Relaxed crystal structures

BeO (P63mc), relaxed in r2SCAN0:
{"group": "P6_3mc", "cell": {"a": 2.675, "c": 4.343}, "sites": [["Be", "2b", "1/3", "2/3", 0], ["O", "2b", "1/3", "2/3", 0.3778]]}
